Relaxed structures from a DFT study of gaseous SnMe2(OMe); name: methoxodimethyltin

They can include metastable forms and fragments. An ion may have rearranged or come apart. Learned potentials proposed many of the starting structures.

The neutral form of SnMe2(OMe) (3 C, 9 H, 1 O and 1 Sn atoms, doublet), relaxed in ωB97X-D3(BJ):
14
pbc="F F F"
Sn 0.955 0.121 0.216
C 1.755 -0.98 -1.44
H 2.207 -0.291 -2.167
H 0.927 -1.518 -1.926
H 2.513 -1.702 -1.104
C -0.235 -1.142 1.495
H 0.376 -1.975 1.874
H -0.641 -0.582 2.349
H -1.069 -1.547 0.9
C -1.383 1.94 -0.01
O -0.366 1.271 -0.717
H -2.134 2.311 -0.73
H -0.997 2.813 0.551
H -1.909 1.281 0.709

The cation of SnMe2(OMe) (3 C, 9 H, 1 O and 1 Sn atoms, charge +1, singlet), relaxed in ωB97X-D3(BJ):
14
pbc="F F F"
Sn 0.41 -0.417 -0.165
C 1.876 -0.941 -1.555
H 2.011 -0.092 -2.239
H 1.544 -1.832 -2.11
H 2.813 -1.172 -1.029
C -0.452 -1.27 1.543
H 0.07 -2.199 1.809
H -0.387 -0.546 2.369
H -1.511 -1.481 1.33
C -1.321 2.016 0.047
O -0.29 1.283 -0.635
H -2.155 2.175 -0.653
H -0.913 2.991 0.349
H -1.694 1.486 0.939

The anion of SnMe2(OMe) (3 C, 9 H, 1 O and 1 Sn atoms, charge -1, singlet), relaxed in ωB97X-D3(BJ):
14
pbc="F F F"
Sn 0.564 1.514 -0.179
C -1.582 1.028 -0.544
H -1.864 1.391 -1.55
H -2.237 1.531 0.19
H -1.779 -0.058 -0.506
C 1.268 -0.196 -1.426
H 2.322 -0.448 -1.207
H 0.653 -1.102 -1.28
H 1.206 0.091 -2.492
C 0.28 -0.772 1.793
O 0.714 0.538 1.657
H 0.382 -1.108 2.85
H 0.86 -1.494 1.174
H -0.79 -0.915 1.519
